Relaxed surfaces of NaMo2P3O12 (R-3c)

Miller indices refer to the conventional cell with roughly a = 8.6 Å, c = 22.1 Å. A slab's termination, or an adsorbate's site, needn't be the most stable one. Unless it was free, the lattice is the bulk crystal's, which may come from another functional.

A (01-12) slab (8 Mo, 4 Na, 48 O and 12 P atoms), relaxed in r2SCAN+rVV10:
72
Lattice="8.6299 0 0 0 8.9075 0 0 0 27.1927" pbc="T T F"
O 8.034 6.415 7.42
O 4.752 1.427 7.504
Na 8.272 8.531 7.925
O 7.082 1.552 8.552
P 7.418 5.81 8.622
O 5.866 5.954 8.619
P 5.533 1.211 8.722
O 7.689 4.289 8.757
O 5.584 8.631 9.212
O 0.975 0.903 9.349
Mo 8.536 2.645 9.3
O 3.245 5.438 9.349
Mo 4.425 7.023 9.343
O 1.596 3.619 9.671
O 2.801 8.164 9.663
O 5.073 2.08 9.94
O 7.943 6.539 9.901
P 1.848 0.191 10.422
P 2.491 4.62 10.418
O 2.608 1.263 11.201
O 7.989 2.454 11.165
O 1.659 5.612 11.235
O 4.936 6.847 11.225
O 3.452 3.939 11.382
O 0.946 8.363 11.403
Mo 4.316 2.094 11.718
Mo 0.011 6.542 11.729
O 5.131 0.295 12.234
O 7.759 4.772 12.23
P 7.413 3.305 12.331
O 7.072 7.676 12.334
P 5.536 7.754 12.329
O 5.886 3.19 12.38
Na 0.035 0.245 13.613
O 3.668 2.336 13.611
O 7.983 2.618 13.582
Na 4.35 4.709 13.579
O 0.705 6.789 13.58
O 5.02 7.074 13.612
O 1.571 1.764 14.812
P 3.099 1.649 14.862
P 1.221 6.109 14.864
O 2.757 6.186 14.858
O 3.444 0.183 14.963
O 0.816 4.66 14.959
Mo 0.001 2.86 15.475
Mo 4.325 7.32 15.464
O 7.767 1.015 15.811
O 5.261 5.5 15.79
O 3.674 2.501 16.027
O 6.923 3.692 15.991
O 0.621 7.016 15.967
O 5.974 8.25 15.958
P 6.806 0.335 16.774
P 6.163 4.763 16.771
O 0.758 2.875 17.253
O 3.628 7.323 17.292
O 5.911 1.335 17.521
O 7.116 5.698 17.53
O 5.29 4.052 17.844
Mo 0.11 6.839 17.849
O 7.56 8.424 17.844
Mo 4.221 2.31 17.892
O 1.269 5.231 17.98
O 3.374 0.666 18.436
P 1.218 3.744 18.471
O 2.767 3.403 18.641
O 1.551 7.909 18.574
P 3.103 8.052 18.571
Na 3.957 5.331 19.268
O 0.437 3.528 19.689
O 3.719 7.448 19.772

A (01-12) slab (8 Mo, 4 Na, 48 O and 12 P atoms, net moment 0.8 μB), relaxed in r2SCAN+rVV10 with the first 28 atoms held:
72
Lattice="8.6299 0 0 0 8.9075 0 0 0 27.0866" pbc="T T F"
O 2.659 1.226 11.243
O 1.656 5.68 11.243
O 3.366 3.955 11.566
O 0.949 8.409 11.566
Mo 4.3 2.124 11.809
Mo 0.015 6.578 11.809
O 5.233 0.398 12.294
P 7.393 3.373 12.285
O 7.711 4.852 12.294
P 5.552 7.827 12.285
O 5.861 3.247 12.382
O 7.084 7.7 12.382
O 7.997 2.63 13.49
O 4.948 7.084 13.49
Na 0 0.25 13.596
Na 4.315 4.704 13.596
O 3.682 2.325 13.703
O 0.633 6.779 13.703
O 1.546 1.708 14.81
O 2.769 6.162 14.81
O 3.396 0.103 14.898
P 3.078 1.582 14.908
O 0.918 4.557 14.898
P 1.237 6.035 14.908
Mo 8.615 2.83 15.384
Mo 4.33 7.284 15.384
O 7.681 1 15.626
O 5.263 5.454 15.626
O 4.927 2.146 7.444
O 8.192 6.336 7.517
Na 8.312 8.476 8.09
Na 4.908 4.147 8.28
O 5.887 6.199 8.515
O 7.058 1.414 8.616
P 5.51 1.453 8.619
O 5.084 8.852 8.63
P 7.424 5.843 8.689
O 7.384 4.322 8.898
Mo 8.576 2.682 9.276
Mo 4.365 7.197 9.272
O 0.983 0.881 9.417
O 3.433 5.403 9.495
O 1.674 3.707 9.654
O 2.664 8.063 9.747
O 5.02 2.135 9.939
O 7.904 6.609 9.966
P 1.809 0.189 10.509
P 2.513 4.651 10.5
O 7.92 2.561 11.104
O 5.03 7.03 11.082
O 6.97 3.744 15.862
O 5.977 8.196 15.862
O 3.609 2.392 16.088
O 0.704 6.841 16.09
P 6.797 0.305 16.683
P 6.148 4.761 16.682
O 0.714 2.873 17.107
O 3.603 7.318 17.113
O 5.902 1.281 17.436
O 7.042 5.736 17.436
O 5.304 3.971 17.696
O 7.645 8.426 17.695
Mo 4.217 2.316 17.929
Mo 0.098 6.769 17.932
O 3.327 0.612 18.266
O 0.976 5.061 18.286
P 1.141 3.53 18.502
P 3.175 7.988 18.498
O 2.693 3.299 18.571
O 1.623 7.749 18.572
O 0.375 2.946 19.596
O 3.944 7.426 19.602

A (10-14) slab (16 Mo, 8 Na, 96 O and 24 P atoms), relaxed in r2SCAN+rVV10:
144
Lattice="8.6299 0 0 0 12.3753 0 0 0 32.322" pbc="T T F"
O 8.094 2.431 7.608
O 0.536 8.619 7.608
O 5.949 1.028 7.871
O 0.427 6.132 7.927
O 2.68 7.216 7.871
O 8.203 12.319 7.927
Mo 0.229 4.186 8.062
Mo 8.4 10.373 8.062
O 1.992 3.68 8.226
O 6.638 9.868 8.226
P 7.35 1.218 8.289
P 1.28 7.406 8.289
O 3.143 1.615 9.16
O 5.487 7.803 9.16
Na 4.579 0.008 9.375
O 7.499 4.426 9.374
Na 4.051 6.196 9.375
O 1.131 10.614 9.374
P 2.56 2.899 9.557
P 6.07 9.086 9.557
O 7.452 1.488 9.818
O 1.178 7.676 9.818
O 3.442 3.969 10.191
O 5.187 10.157 10.191
O 1.25 2.773 10.381
O 7.38 8.96 10.381
P 7.31 4.801 10.879
P 1.32 10.988 10.879
O 5.797 5.003 10.976
O 2.833 11.191 10.976
O 8.05 6.063 11.25
O 0.58 12.251 11.25
Mo 8.521 1.803 11.416
Mo 0.109 7.99 11.416
O 7.783 3.676 11.793
O 0.847 9.864 11.793
O 3.59 6.173 11.866
O 5.039 12.361 11.866
O 5.074 2.453 12.043
O 3.555 8.641 12.043
Mo 4.293 4.301 12.054
Mo 4.337 10.489 12.054
O 7.124 1.043 12.604
O 1.505 7.231 12.604
P 5.581 1.164 12.693
P 3.049 7.352 12.693
O 2.678 3.664 12.945
O 5.952 9.851 12.945
O 1.021 1.825 13.128
O 7.609 8.012 13.128
O 5.172 4.84 13.795
Na 8.55 5.852 13.769
O 3.457 11.027 13.795
Na 0.08 12.04 13.769
P 1.809 2.867 13.928
P 6.821 9.055 13.928
O 5.226 1.056 14.159
O 3.404 7.243 14.159
O 0.905 3.879 14.614
O 7.725 10.067 14.614
O 2.641 2.097 14.962
O 5.989 8.285 14.962
P 5.532 4.701 15.259
O 7.07 4.75 15.346
O 1.56 10.938 15.346
P 3.098 10.888 15.259
Mo 4.301 1.561 15.872
O 4.994 3.416 15.897
Mo 4.329 7.749 15.872
O 3.636 9.604 15.897
O 4.969 5.864 16.1
O 3.661 12.052 16.1
O 0.654 6.061 16.222
O 7.976 12.248 16.222
O 7.951 2.32 16.425
Mo 0.014 4.176 16.45
O 0.679 8.508 16.425
Mo 8.616 10.363 16.45
O 5.875 0.987 16.976
O 2.755 7.175 16.976
P 7.413 1.036 17.063
P 1.217 7.224 17.063
O 1.674 3.639 17.36
O 6.955 9.827 17.36
O 3.41 1.858 17.708
O 5.22 8.045 17.708
O 7.719 4.681 18.163
O 0.911 10.869 18.163
P 2.506 2.87 18.394
P 6.124 9.058 18.394
O 7.772 0.897 18.527
O 0.858 7.085 18.527
Na 4.235 6.072 18.553
Na 4.395 12.26 18.553
O 3.294 3.912 19.194
O 5.336 10.1 19.194
O 1.637 2.073 19.377
O 6.993 8.261 19.377
P 7.364 4.572 19.629
P 1.266 10.76 19.629
O 5.82 4.694 19.718
O 2.809 10.881 19.718
Mo 0.022 1.436 20.268
O 7.87 3.284 20.279
Mo 8.608 7.624 20.268
O 0.76 9.472 20.279
O 5.161 2.06 20.529
O 7.905 5.752 20.457
O 3.468 8.248 20.529
O 0.724 11.939 20.457
Mo 4.424 3.934 20.906
Mo 4.206 10.122 20.906
O 3.735 5.862 21.072
O 4.895 12.049 21.072
O 7.148 0.734 21.346
O 1.482 6.922 21.346
P 5.635 0.936 21.443
P 2.995 7.124 21.443
O 3.065 2.964 21.941
O 5.565 9.152 21.941
O 0.872 1.768 22.131
O 7.757 7.955 22.131
O 5.493 4.249 22.504
O 3.137 10.436 22.504
P 1.755 2.838 22.765
P 6.875 9.026 22.765
O 5.446 1.311 22.948
Na 8.366 5.729 22.947
O 3.184 7.498 22.948
Na 0.264 11.916 22.947
O 1.172 4.122 23.162
O 7.458 10.309 23.162
P 5.595 4.519 24.033
P 3.035 10.706 24.033
O 2.323 2.057 24.096
O 6.307 8.244 24.096
Mo 4.085 1.551 24.26
Mo 4.544 7.739 24.26
O 4.742 5.793 24.395
O 3.888 11.981 24.395
O 6.995 4.709 24.451
O 1.634 10.897 24.451
O 4.851 3.306 24.714
O 3.779 9.494 24.714

A (11-26) slab (16 Mo, 8 Na, 96 O and 24 P atoms), relaxed in r2SCAN+rVV10 with the first 56 atoms held:
144
Lattice="12.4024 0 0 -6.2176 13.7612 0 0 0 27.5982" pbc="T T F"
P 5.785 2.715 11.621
P 3.962 6.692 11.593
O 3.5 12.379 11.663
O 8.293 5.191 11.847
O 2.057 10.328 11.758
O 1.071 12.658 11.829
O 5.898 1.215 11.948
O 3.008 7.811 12.046
O 9.424 2.479 12.083
O -0.29 5.184 12.31
O 2.114 3.445 12.502
O 4.803 6.149 12.728
O 11.218 0.817 12.765
O 8.329 7.414 12.863
O 5.933 3.438 12.965
O 6.938 9.732 12.983
O 4.509 10.01 13.149
O 5.952 12.062 13.054
P 10.264 1.937 13.219
P 8.442 5.914 13.191
Mo -3.5 9.249 13.419
Mo 2.722 9.259 13.4
O -1.174 12.823 13.354
O 0.83 8.594 13.455
P 5.854 10.63 13.567
O -1.611 8.581 13.684
O -3.045 11.155 13.729
Na 0.965 0.196 13.799
Na 7.166 0.196 13.799
O -1.242 2.998 13.869
O 9.726 5.572 13.915
P 2.261 3.523 14.031
O 7.285 5.558 14.144
O 9.289 1.329 14.244
Mo -0.787 4.903 14.179
Mo 5.393 4.893 14.199
O 3.606 4.142 14.449
P -0.327 8.239 14.407
P -2.149 12.216 14.38
O 2.163 2.091 14.544
O 1.177 4.421 14.616
O 2.182 10.715 14.633
O -0.214 6.739 14.735
O -3.103 13.335 14.833
O 3.312 8.003 14.87
O 6.001 10.708 15.096
O -3.997 8.969 15.288
O -1.308 11.673 15.515
O 5.107 6.341 15.552
O 2.217 12.938 15.65
O 7.045 1.494 15.769
O 6.058 3.824 15.841
O -0.178 8.962 15.752
O 4.616 1.773 15.936
P 4.153 7.461 16.005
P 2.331 11.438 15.978
O 5.649 0.905 7.331
O 0.752 12.536 7.534
O -1.767 12.438 7.703
O 9.363 0.425 7.807
O 11.346 2.017 7.907
O 6.968 11.482 7.93
P -0.526 13.342 7.993
O 4.44 11.651 8.088
Mo 2.64 12.45 8.082
Mo -3.538 11.786 8.279
Na 6.904 2.3 8.467
P 10.304 1.437 8.744
P 5.712 11.056 8.796
O 5.682 9.597 8.976
O -2.993 10.244 9.096
O -3.986 13.432 9.133
O 9.172 2.444 9.195
O -0.378 13.502 9.534
O 2.086 11.628 9.715
O 10.671 0.567 9.934
O 2.215 1.944 9.939
O -0.177 6.517 10.18
O -0.953 9.222 10.155
O 5.885 11.787 10.164
O 0.683 4.153 10.251
P 2.209 0.504 10.447
O -1.776 4.569 10.365
O 4.855 7.176 10.509
P -2.114 10.047 10.482
O 6.968 3.067 10.674
Mo 8.936 3.748 10.689
Mo 2.544 3.752 10.665
P -0.368 5.183 10.762
Na 6.532 8.569 10.839
O 4.502 3.085 10.883
Na 0.885 8.299 10.938
O -1.768 11.489 10.889
O 3.021 5.571 11.013
O 0.959 0.212 11.274
O 3.411 0.2 11.318
P 2.163 11.755 11.275
O -3.191 9.524 11.436
Mo -0.935 13.19 11.391
Mo 5.277 13.157 11.393
Mo 9.063 0.947 16.224
Mo 2.828 1.003 16.205
O -1.105 4.667 16.154
O 10.901 0.076 16.311
O 0.956 0.158 16.331
P 5.955 2.396 16.321
Na 7.256 5.871 16.641
O 5.111 8.569 16.607
O 10.04 2.599 16.697
O 3.62 11.058 16.703
Na 1.578 5.6 16.778
P -3.88 8.988 16.839
Mo -0.742 10.446 16.93
Mo 5.511 10.387 16.886
O 1.154 11.058 16.895
P 10.247 4.07 17.093
O 3.273 6.992 17.105
O -2.501 9.631 17.212
P 5.903 13.63 17.175
O 2.216 2.353 17.438
O 9.019 4.807 17.392
O 8.329 7.652 17.428
O 7.443 10.009 17.37
O 5.961 12.182 17.725
O -2.658 13.596 17.722
O 6.05 2.531 17.883
O 8.555 0.697 18.061
O -1.1 11.728 18.372
O -0.31 0.716 18.474
O -1.27 3.948 18.483
O 2.434 4.537 18.623
P 2.416 3.078 18.815
P -2.141 12.753 18.874
Mo -0.75 2.401 19.306
Na -4.988 11.27 19.303
Mo 5.534 1.71 19.518
O 3.703 2.495 19.493
P 8.712 0.768 19.614
O 1.166 2.64 19.684
O -3.156 12.172 19.774
O -1.239 13.748 19.794
O 9.9 1.789 19.883
O 7.398 1.539 20.07
O 2.679 13.24 20.277
